Relaxed structures from a DFT study of these cases:
- Si on Ga's site with added H near the interface of amorphous HfO2 on amorphous InGaZnO4
- Si on Ga's site near the interface of amorphous HfO2 on amorphous InGaZnO4

They can include metastable forms and reference structures, such as a clean host or a free molecule. Learned potentials proposed many of the starting structures, and made any amorphous part.

A periodic cell (Ga19Hf40In20O160SiZn20, net moment 1 μB), relaxed in HSE06:
260
Lattice="11 0 0 0 11 0 0 0 26.3517" pbc="T T T"
O 7.892 1.07 0.056
O 6.053 8.419 0.116
In 1.717 9.324 0.241
O 4.36 5.736 0.436
O 5.174 0.105 0.47
Ga 0.872 4.335 0.722
O 3.429 8.286 0.662
In 9.564 2.141 0.901
O 10.395 5.613 0.881
Zn 5.226 2.039 1.021
O 0.191 7.981 1.121
O 7.662 9.79 1.511
Zn 6.97 7.5 1.609
O 7.186 5.426 1.695
In 4.833 9.574 1.802
O 0.743 10.301 1.849
In 1.882 1.041 1.914
In 9.701 9.556 1.867
Zn 7.28 0.616 2.041
O 0.763 2.845 1.993
O 1.842 5.369 1.986
O 3.641 2.151 2.214
Ga 9.004 5.515 2.216
In 3.631 6.609 2.209
O 8.781 7.453 2.316
O 6.616 2.434 2.384
Ga 0.641 6.768 2.456
O 9.274 0.86 2.633
O 9.238 3.67 2.635
O 5.341 7.761 2.787
O 3.196 10.438 2.824
Zn 2.949 3.779 2.917
Zn 6.199 4.233 2.942
O 1.973 7.83 3.105
O 5.847 10.86 3.346
O 4.495 4.894 3.477
O 10.457 5.929 3.63
Ga 1.615 9.616 3.564
Zn 4.221 0.918 3.717
In 0.104 3.856 3.795
Zn 8.145 2.476 3.852
O 10.302 9.301 3.926
O 1.214 0.615 4.093
In 9.105 7.608 4.518
In 10.191 0.379 4.589
O 1.989 4.019 4.6
O 7.634 6.026 4.564
In 5.767 7.232 4.767
Ga 6.856 10.406 4.782
O 3.649 6.836 4.935
O 6.758 3.332 5.033
O 7.287 8.681 4.95
O 8.171 0.717 5.184
O 10.197 2.649 5.19
O 3.72 1.693 5.405
O 2.028 9.43 5.42
In 3.627 4.854 5.559
Ga 7.228 4.862 5.925
Zn 5.429 2.178 6.023
In 1.99 0.624 6.089
Ga 2.969 8.021 6.109
O 5.955 0.133 6.221
O 5.614 5.675 6.349
O 9.919 7.496 6.461
O 10.959 10.761 6.505
O 4.739 8.49 6.643
Zn 0.362 8.81 6.77
Ga 10.608 3.05 6.942
Ga 7.733 0.982 7.052
O 0.061 4.763 7.409
O 8.287 4.936 7.44
O 1.818 7.443 7.402
Ga 4.865 10.177 7.351
O 0.978 1.932 7.595
O 3.283 4.516 7.586
Ga 9.758 6.088 7.585
O 6.465 2.244 7.674
O 3.111 10.674 7.685
O 9.162 2.195 7.779
Zn 5.537 7.049 7.76
O 8.469 10.565 7.953
Zn 1.727 5.617 8.082
In 10.351 0.39 8.451
O 7.109 7.455 8.783
In 7.719 3.463 8.937
O 0.591 9.523 8.862
O 5.731 10.464 8.886
Zn 1.988 2.307 9.147
Ga 4.175 4.561 9.272
O 4.418 6.551 9.268
O 10.251 6.616 9.338
Ga 2.368 10.031 9.259
Zn 5.44 1.348 9.368
In 7.51 9.374 9.372
O 3.912 2.657 9.563
O 6.024 4.579 9.924
O 2.405 5.361 10.129
Ga 10.893 8.28 10.058
O 3.638 9.043 10.218
O 2.067 0.491 10.261
O 9.993 0.952 10.406
O 6.966 2.05 10.35
In 6.284 6.642 10.547
O 8.895 3.971 10.644
Ga 3.132 7.117 10.579
O 9.279 8.92 10.652
Ga 9.571 5.682 10.803
O 1.323 2.752 10.939
O 1.415 7.879 11.06
O 6.149 8.892 11.129
O 4.85 0.375 11.192
In 8.138 0.571 11.291
Si 4.754 9.76 11.259
Zn 0.544 0.591 11.517
In 3.333 1.806 11.522
Ga 1.69 4.384 11.644
O 8.123 6.462 11.617
Zn 6.775 3.38 11.745
O 10.964 5.172 11.898
O 4.528 6.727 11.913
O 3.508 3.872 12.122
In 9.809 3.17 12.436
In 8.689 8.455 12.63
O 0.318 9.942 12.583
O 4.225 9.423 12.773
O 7.928 2.102 12.885
Ga 4.439 5.185 12.894
Ga 1.069 8.315 12.969
O 8.186 10.494 13.102
O 10.838 1.579 13.204
O 6.177 4.535 13.153
O 2.74 1.029 13.337
O 10.427 7.459 13.375
O 2.018 6.692 13.452
Zn 5.524 8.189 13.484
O 1.242 3.928 13.577
Zn 7.763 5.791 13.695
O 7.254 7.64 13.823
Zn 10.275 10.762 13.938
O 9.4 4.576 13.969
Hf 0.236 5.683 14.118
Zn 3.236 10.322 14.191
Hf 1.486 2.13 14.452
Hf 7.497 0.95 14.66
O 4.252 5.499 14.717
O 1.874 8.854 14.737
O 5.716 2.26 15.1
Hf 2.985 7.119 15.277
O 4.712 8.202 15.283
Hf 5.671 4.231 15.415
O 0.74 0.322 15.528
O 9.041 10.901 15.455
O 7.351 5.188 15.641
O 8.519 2.363 15.718
O 6.133 10.825 15.723
O 2.939 2.622 15.841
O 1.65 5.642 15.828
O 0.189 2.81 15.924
O 10.21 6.006 15.89
O 3.423 10.708 16.084
Hf 9.176 4.284 16.189
Hf 4.559 1.265 16.532
Hf 10.091 1.185 16.602
Hf 1.305 9.722 16.733
Hf 5.82 9.044 16.764
O 7.5 8.069 16.942
O 2.392 7.848 17.132
O 10.799 8.252 17.131
O 5.408 4.296 17.349
Hf 0.588 6.397 17.438
Hf 1.782 3.354 17.46
O 10.873 4.33 17.648
O 10.508 10.6 17.831
O 5.075 7.407 17.894
O 8.3 4.637 17.952
O 5.866 1.473 18.052
Hf 9.04 8.765 18.139
Hf 6.735 6.119 18.177
O 9.347 1.977 18.309
O 3.486 2.29 18.263
O 2.267 10.251 18.353
O 2.095 5.152 18.544
O 5.12 9.915 18.524
O 1.047 1.952 18.599
O 7.976 10.412 18.579
Hf 3.546 8.503 19.022
Hf 5.223 3.215 19.165
O 8.122 7.198 19.206
Hf 9.821 3.778 19.304
O 10.586 6.134 19.316
Hf 9.67 0.411 19.652
Hf 2.563 0.843 19.675
O 5.832 5.304 19.713
O 1.67 7.775 19.693
Hf 6.316 0.248 19.757
O 9.985 8.964 19.97
O 6.843 2.515 20.182
O 4.562 1.274 20.37
Hf 1.375 5.771 20.367
O 8.629 4.778 20.533
O 0.529 0.176 20.607
O 3.003 9.928 20.614
O 0.424 4.029 20.705
O 4.263 7.598 20.663
O 9.709 2.197 20.758
O 4.176 3.829 20.799
O 8.107 0.175 20.934
Hf 9.256 6.685 20.913
Hf 0.797 9.128 21.037
O 2.275 2.002 21.37
O 5.992 9.919 21.444
Hf 4.664 5.722 21.605
O 0.16 7.025 21.742
Hf 7.528 3.56 21.753
Hf 0.387 2.237 21.871
O 7.92 7.825 21.873
O 2.54 5.927 21.979
Hf 4.126 2.331 22.323
O 6.504 5.216 22.293
Hf 4.186 9.227 22.256
Hf 7.903 9.777 22.396
O 2.08 8.686 22.597
O 10.076 9.559 22.568
O 4.041 0.228 22.842
O 6.158 2.436 22.889
O 8.943 5.623 22.854
O 5.087 7.388 23.092
O 4.143 4.287 23.217
O 8.71 2.893 23.254
O 0.607 0.82 23.448
Hf 1.534 6.962 23.444
O 0.398 3.393 23.522
Hf 7.245 6.726 23.566
O 8.511 0.113 24.015
O 7.247 8.766 24.114
O 3.251 2.111 24.294
Hf 9.685 4.423 24.345
Hf 10.399 10.419 24.37
O 3.968 9.271 24.501
O 6.121 0.318 24.58
Hf 7.314 1.997 24.578
O 0.094 6.027 24.586
O 2.956 6.348 24.693
Hf 4.122 0.243 24.873
O 5.89 5.855 24.899
O 0.62 8.635 24.889
Hf 1.198 2.066 24.998
Hf 3.99 4.367 25.18
O 8.5 6.359 25.248
Hf 4.578 7.431 25.323
O 8.22 3.622 25.584
O 5.546 3.089 25.755
Hf 7.281 10.027 25.783
O 10.797 0.807 25.912
O 10.731 3.34 25.934
Hf 10.159 7.282 25.854
O 9.306 9.249 25.88
O 2.248 3.695 26
O 2.375 0.38 26.116
Zn 6.829 4.812 26.254

A periodic cell (Ga19HHf40In20O160SiZn20, charge +2), relaxed in r2SCAN:
261
Lattice="11 0 0 0 11 0 0 0 26.3517" pbc="T T T"
O 7.822 1.04 0.065
O 6.008 8.397 0.102
In 1.685 9.332 0.251
O 4.367 5.703 0.414
O 5.164 0.075 0.463
Ga 0.826 4.343 0.744
O 3.405 8.281 0.662
In 9.457 2.168 0.898
O 10.335 5.6 0.906
Zn 5.208 2.012 0.979
O 0.186 7.966 1.146
O 7.605 9.768 1.542
Zn 6.975 7.503 1.559
O 7.156 5.429 1.689
In 4.843 9.558 1.822
In 1.875 1.052 1.927
In 9.679 9.541 1.89
O 0.733 10.299 1.892
O 0.773 2.862 2.026
O 1.829 5.386 1.986
Zn 7.228 0.562 2.11
O 3.661 2.168 2.22
In 3.623 6.615 2.153
O 6.608 2.4 2.318
Ga 8.963 5.515 2.281
O 8.758 7.454 2.336
Ga 0.653 6.791 2.506
O 9.21 0.888 2.703
O 9.229 3.672 2.659
Zn 6.156 4.168 2.841
O 5.353 7.732 2.755
O 3.221 10.464 2.821
Zn 2.938 3.801 2.885
O 2.009 7.822 3.171
O 4.526 4.931 3.473
O 5.863 10.822 3.491
Ga 1.689 9.619 3.612
Zn 4.259 0.946 3.713
O 10.474 5.946 3.678
Zn 8.165 2.41 3.804
In 0.103 3.85 3.825
O 10.299 9.273 3.96
O 1.24 0.577 4.135
O 7.746 5.891 4.495
In 10.201 0.349 4.625
O 2.015 4.012 4.592
In 5.854 7.018 4.641
In 9.132 7.586 4.562
Ga 6.834 10.294 4.935
O 6.799 3.167 4.989
O 3.784 6.866 5.071
O 7.252 8.547 5.077
O 10.227 2.589 5.212
O 8.202 0.539 5.335
O 3.793 1.68 5.427
In 3.671 4.818 5.546
O 2.188 9.442 5.481
Ga 7.334 4.687 5.846
In 2.062 0.609 6.111
Zn 5.476 2.133 6.081
O 5.73 5.509 6.296
Ga 3.13 8.052 6.254
O 6.048 0.013 6.491
O 10.998 10.652 6.522
O 9.87 7.552 6.574
Zn 0.474 8.737 6.759
Ga 10.632 3.033 6.957
O 4.809 8.475 7.04
Ga 7.77 0.913 7.16
O 8.492 4.655 7.273
O 0.102 4.751 7.402
O 1.861 7.423 7.42
O 1.033 1.899 7.631
O 3.313 4.46 7.552
Ga 9.727 6.042 7.591
Ga 4.896 10.195 7.625
O 6.511 2.25 7.712
Zn 5.766 6.877 7.686
O 9.248 2.05 7.789
O 3.167 10.782 7.784
Zn 1.753 5.58 8.033
O 8.438 10.557 8.277
In 10.485 0.337 8.423
O 7.557 6.832 8.526
O 0.768 9.539 8.915
In 7.919 3.418 8.958
In 8.15 8.694 8.985
Zn 2.046 2.252 9.197
Ga 4.235 4.519 9.205
O 4.683 6.377 9.22
O 10.425 6.646 9.293
Ga 2.495 10.063 9.358
O 5.458 10.68 9.371
Zn 5.529 1.663 9.47
O 3.921 2.711 9.624
O 6.173 4.324 10.015
O 2.477 5.402 10.01
O 3.823 8.883 10.007
Ga 0.167 8.235 10.085
O 7.298 1.845 10.213
O 10.31 0.874 10.378
O 6.517 8.551 10.374
O 2.369 0.48 10.463
O 9.293 3.908 10.496
Ga 3.296 7.072 10.492
In 6.442 6.371 10.573
O 9.51 8.907 10.577
Si 5.253 9.55 10.57
Ga 9.775 5.65 10.729
O 1.415 2.811 10.976
O 1.64 7.893 11.124
In 8.498 0.59 11.234
O 8.321 6.408 11.541
Zn 0.764 0.486 11.593
Ga 1.761 4.51 11.573
In 3.317 2.011 11.759
Zn 6.62 3.132 11.818
O 4.643 6.83 11.802
O 0.141 5.342 11.913
O 5.302 1.656 11.962
H 5.408 0.685 12.13
O 5.197 10.064 12.078
O 3.467 4.132 12.252
In 9.976 3.224 12.452
In 8.891 8.375 12.563
O 0.399 9.857 12.599
O 8.09 2.119 12.81
O 8.293 10.421 12.88
Ga 4.417 5.487 13.001
O 10.874 1.481 13.141
O 6.183 4.617 13.107
Ga 1.234 8.292 13.081
O 10.567 7.464 13.447
O 2.732 0.9 13.49
O 1.118 3.843 13.584
Zn 7.797 5.832 13.639
O 2.188 6.723 13.59
O 7.29 7.676 13.62
Zn 5.993 9.05 13.597
O 9.399 4.626 13.941
Zn 10.351 10.693 13.93
Hf 0.374 5.687 14.17
Hf 7.535 0.965 14.504
Hf 1.403 2.061 14.503
Zn 3.3 10.305 14.486
O 4.384 5.628 14.848
O 4.474 8.617 14.8
O 1.837 8.931 14.929
O 5.775 2.169 14.986
O 6.445 10.401 15.098
Hf 5.786 4.207 15.241
O 9.109 10.963 15.346
O 0.744 0.356 15.647
Hf 3.123 7.207 15.567
O 8.414 2.383 15.73
O 7.344 5.294 15.734
O 2.792 2.691 15.855
O 0.021 2.85 15.862
O 1.68 5.643 15.905
O 10.213 6.007 15.851
Hf 9.232 4.253 16.127
O 4.031 10.835 16.235
Hf 10.009 1.232 16.633
Hf 4.523 1.691 16.595
Hf 5.544 9.279 16.631
Hf 0.963 9.654 16.827
O 7.197 8.116 17.035
O 5.211 3.849 17.066
O 4.47 7.617 17.214
O 10.487 8.217 17.152
O 2.027 7.859 17.251
Hf 1.738 3.458 17.483
Hf 0.455 6.417 17.459
O 10.83 4.341 17.643
O 8.343 4.653 17.914
Hf 6.955 6.114 17.921
O 10.348 10.609 17.853
O 5.794 1.407 18.067
Hf 8.82 8.829 18.175
O 2.181 10.311 18.227
O 9.253 2.009 18.338
O 3.392 2.405 18.34
O 0.947 1.993 18.539
O 2.032 5.219 18.596
O 5.092 9.781 18.622
O 7.84 10.52 18.588
Hf 3.355 8.554 18.969
Hf 5.218 3.289 19.151
O 5.77 5.313 19.237
O 8.096 7.169 19.17
Hf 9.799 3.783 19.332
O 10.508 6.121 19.343
Hf 2.467 0.889 19.645
Hf 9.528 0.448 19.697
Hf 6.182 0.203 19.791
O 1.502 7.859 19.761
O 9.818 9.051 19.985
O 6.797 2.585 20.186
O 4.488 1.302 20.377
Hf 1.299 5.829 20.4
O 8.547 4.778 20.496
O 4.136 7.547 20.531
O 0.434 0.225 20.593
O 2.915 9.981 20.563
O 0.373 4.053 20.731
O 9.621 2.23 20.809
O 4.183 3.92 20.776
Hf 9.179 6.657 20.931
O 7.981 0.205 20.984
Hf 0.631 9.184 21.092
O 2.209 2.052 21.339
O 5.894 9.885 21.477
Hf 4.523 5.792 21.637
Hf 7.485 3.579 21.776
O 0.036 7.038 21.792
Hf 0.326 2.25 21.896
O 7.857 7.827 21.863
O 2.439 5.969 22.033
O 6.416 5.28 22.148
Hf 4.062 9.273 22.237
Hf 4.064 2.372 22.297
Hf 7.821 9.777 22.422
O 1.98 8.729 22.593
O 10.012 9.57 22.58
O 3.946 0.249 22.826
O 6.081 2.474 22.893
O 8.834 5.557 22.853
O 4.96 7.408 23.058
O 4.051 4.324 23.205
O 8.636 2.879 23.311
O 0.556 0.815 23.462
O 0.336 3.398 23.546
Hf 7.179 6.716 23.54
Hf 1.436 7.01 23.495
O 8.45 0.079 24.044
O 7.165 8.738 24.119
O 3.2 2.139 24.281
Hf 9.622 4.404 24.387
Hf 10.339 10.42 24.406
O 6.061 0.305 24.547
O 3.886 9.289 24.496
Hf 7.222 2.01 24.606
O 0.006 6.025 24.603
O 2.872 6.374 24.729
O 5.82 5.833 24.829
Hf 4.068 0.262 24.859
O 0.555 8.626 24.909
Hf 1.147 2.064 25.019
Hf 3.937 4.348 25.175
O 8.421 6.344 25.255
Hf 4.521 7.442 25.288
O 5.505 3.054 25.708
O 8.176 3.603 25.667
Hf 7.22 10.027 25.79
O 10.74 0.796 25.94
Hf 10.091 7.26 25.903
O 9.245 9.232 25.92
O 10.691 3.333 25.958
O 2.204 3.695 26.019
O 2.341 0.406 26.127
Zn 6.803 4.884 26.227

A periodic cell (Ga19HHf40In20O160SiZn20, charge +2), relaxed in r2SCAN:
261
Lattice="11 0 0 0 11 0 0 0 26.3517" pbc="T T T"
O 7.808 1.032 0.071
O 5.999 8.391 0.12
In 1.682 9.313 0.231
O 4.353 5.703 0.434
O 5.141 0.073 0.458
Ga 0.844 4.334 0.722
O 3.396 8.265 0.665
In 9.468 2.174 0.881
O 10.344 5.595 0.896
Zn 5.189 2.007 0.986
O 0.183 7.958 1.122
O 7.6 9.762 1.545
Zn 6.967 7.552 1.621
O 7.166 5.47 1.683
In 4.8 9.562 1.82
In 1.86 1.044 1.9
In 9.673 9.553 1.871
O 0.716 10.297 1.858
O 0.739 2.848 1.996
O 1.818 5.362 1.997
Zn 7.228 0.587 2.071
O 3.633 2.156 2.203
In 3.614 6.6 2.195
Ga 8.973 5.525 2.266
O 8.774 7.468 2.34
O 6.57 2.423 2.364
Ga 0.636 6.776 2.481
O 9.209 0.887 2.66
O 9.202 3.678 2.653
Zn 6.127 4.228 2.768
O 5.327 7.748 2.797
O 3.182 10.453 2.841
Zn 2.922 3.78 2.901
O 1.974 7.826 3.147
O 5.835 10.854 3.42
O 4.501 4.878 3.469
Ga 1.601 9.615 3.583
Zn 4.223 0.95 3.708
O 10.455 5.939 3.662
Zn 8.105 2.463 3.807
In 0.09 3.851 3.793
O 10.322 9.303 3.947
O 1.221 0.616 4.103
O 7.682 5.964 4.537
In 9.123 7.606 4.545
In 10.19 0.397 4.589
O 1.986 3.977 4.612
In 5.785 7.13 4.735
Ga 6.838 10.352 4.847
O 3.665 6.776 4.983
O 7.271 8.62 5.02
O 6.836 3.2 5.116
O 10.216 2.637 5.216
O 8.185 0.629 5.251
O 3.758 1.731 5.413
O 2.06 9.422 5.458
In 3.658 4.758 5.565
Ga 7.296 4.784 5.895
In 2.026 0.633 6.08
Zn 5.463 2.135 6.063
Ga 2.995 7.986 6.131
O 5.66 5.564 6.331
O 6.003 0.07 6.362
O 9.922 7.537 6.514
O 10.973 10.76 6.515
O 4.756 8.439 6.726
Zn 0.402 8.816 6.757
Ga 10.658 3.076 6.943
Ga 7.783 0.982 7.071
O 8.371 4.883 7.408
Ga 4.877 10.114 7.434
O 0.101 4.778 7.47
O 1.85 7.461 7.465
O 1.022 1.939 7.622
O 3.305 4.483 7.616
Ga 9.781 6.104 7.612
O 6.491 2.212 7.743
Zn 5.605 6.946 7.707
O 3.172 10.751 7.712
O 9.217 2.178 7.782
Zn 1.775 5.622 8.086
O 8.48 10.64 8.14
In 10.443 0.425 8.45
O 7.263 7.22 8.68
In 7.84 3.454 8.944
O 0.618 9.55 8.866
Zn 2.08 2.316 9.136
O 5.751 10.286 9.052
In 7.723 9.11 9.216
Ga 2.391 10.016 9.232
Ga 4.245 4.54 9.275
O 4.565 6.48 9.274
Zn 5.551 1.446 9.359
O 10.3 6.683 9.364
O 3.978 2.668 9.585
O 6.131 4.479 9.971
O 3.764 8.977 9.96
O 2.491 5.392 10.133
Ga 10.973 8.319 10.098
O 2.175 0.458 10.293
O 10.127 0.968 10.424
O 7.153 1.964 10.362
In 6.396 6.548 10.54
Ga 3.225 7.149 10.525
O 8.996 3.988 10.658
O 9.345 9.042 10.654
Si 5.061 9.824 10.68
Ga 9.679 5.695 10.819
O 6.398 8.85 10.939
O 4.988 0.446 11.033
O 1.446 2.748 10.951
O 1.526 7.934 11.065
In 8.359 0.649 11.383
Zn 0.671 0.555 11.522
In 3.429 1.787 11.55
Ga 1.809 4.401 11.632
O 8.235 6.508 11.612
Zn 6.909 3.39 11.75
O 0.086 5.193 11.894
O 4.612 6.809 11.896
O 3.617 3.893 12.153
O 4.422 9.517 12.334
In 10.001 3.21 12.459
O 0.414 9.923 12.601
In 8.758 8.492 12.665
H 4.407 10.408 12.711
O 8.114 2.18 12.903
Ga 4.468 5.286 12.918
Ga 1.177 8.297 13.014
O 6.236 4.602 13.109
O 8.12 10.505 13.055
O 0.046 1.569 13.172
O 10.505 7.455 13.341
Zn 5.536 8.217 13.313
O 2.985 0.883 13.43
O 1.357 3.946 13.545
Zn 7.829 5.835 13.649
O 2.137 6.745 13.557
O 7.252 7.67 13.793
O 9.462 4.627 13.949
Hf 0.374 5.699 14.138
Zn 10.629 10.787 14.069
Hf 1.68 2.155 14.421
Zn 3.127 10.265 14.587
Hf 7.695 0.966 14.677
O 4.34 5.62 14.745
O 4.517 8.568 14.928
O 1.79 8.855 14.916
O 5.915 2.293 15.013
Hf 5.722 4.259 15.328
O 9.324 0.02 15.417
O 0.965 0.341 15.613
O 7.355 5.293 15.641
Hf 3.1 7.163 15.571
O 6.418 10.843 15.728
O 8.694 2.424 15.767
O 3.122 2.745 15.764
O 0.397 2.869 15.813
O 10.255 6.053 15.833
O 1.707 5.583 15.912
Hf 9.168 4.365 16.133
O 3.874 10.729 16.297
Hf 4.718 1.457 16.518
Hf 10.297 1.352 16.722
Hf 5.574 9.217 16.669
Hf 0.958 9.628 16.849
O 7.176 8.031 17.062
O 2.027 7.832 17.235
O 10.487 8.188 17.205
O 5.424 4.178 17.253
O 4.482 7.479 17.31
Hf 1.842 3.458 17.363
Hf 0.466 6.381 17.474
O 10.79 4.279 17.595
O 8.26 4.699 17.921
O 10.397 10.621 17.86
Hf 6.761 6.077 18.034
O 5.86 1.458 18.093
O 3.454 2.372 18.248
Hf 8.8 8.745 18.215
O 1.006 1.897 18.293
O 2.157 10.231 18.273
O 9.296 1.988 18.361
O 2.018 5.178 18.57
O 5.087 9.77 18.611
O 7.851 10.447 18.638
Hf 3.355 8.512 18.974
Hf 5.188 3.258 19.176
O 8.014 7.135 19.22
Hf 9.767 3.801 19.326
O 10.49 6.066 19.33
O 5.69 5.378 19.539
Hf 2.488 0.857 19.595
Hf 9.509 0.427 19.686
O 1.513 7.797 19.748
Hf 6.2 0.188 19.811
O 9.832 8.944 19.995
O 6.777 2.558 20.201
O 4.477 1.27 20.34
Hf 1.301 5.773 20.401
O 8.528 4.771 20.512
O 0.41 0.209 20.553
O 4.152 7.589 20.568
O 2.895 9.965 20.568
O 0.384 3.986 20.671
O 9.591 2.227 20.817
O 4.112 3.853 20.779
Hf 9.173 6.656 20.939
O 7.982 0.199 21.005
Hf 0.652 9.159 21.072
O 2.195 1.995 21.289
O 5.901 9.875 21.471
Hf 4.586 5.751 21.559
Hf 7.496 3.533 21.785
O 0.058 6.985 21.777
Hf 0.318 2.203 21.872
O 7.85 7.814 21.88
O 2.476 5.942 21.995
O 6.428 5.217 22.21
Hf 4.071 9.225 22.226
Hf 4.049 2.338 22.298
Hf 7.817 9.765 22.439
O 1.983 8.694 22.58
O 10.016 9.554 22.564
O 3.953 0.215 22.813
O 6.073 2.427 22.882
O 8.854 5.56 22.854
O 4.994 7.375 23.046
O 4.07 4.289 23.198
O 8.619 2.863 23.341
O 0.558 0.789 23.441
O 0.33 3.375 23.509
Hf 7.168 6.696 23.539
Hf 1.459 6.967 23.47
O 8.451 0.051 24.05
O 7.16 8.718 24.132
O 3.181 2.102 24.257
Hf 9.626 4.39 24.379
Hf 10.341 10.403 24.393
O 6.06 0.278 24.546
O 3.883 9.257 24.489
Hf 7.188 2.005 24.627
O 0.02 6.006 24.593
O 2.888 6.347 24.716
Hf 4.062 0.233 24.844
O 5.815 5.815 24.852
O 0.554 8.607 24.887
Hf 1.147 2.054 24.993
Hf 3.958 4.346 25.165
O 8.423 6.315 25.258
Hf 4.522 7.425 25.307
O 5.501 3.016 25.695
O 8.188 3.587 25.693
Hf 7.216 10.007 25.792
O 10.732 0.797 25.915
O 10.707 3.336 25.932
Hf 10.099 7.252 25.881
O 9.246 9.218 25.915
O 2.219 3.677 26.001
O 2.33 0.383 26.107
Zn 6.878 4.935 26.215
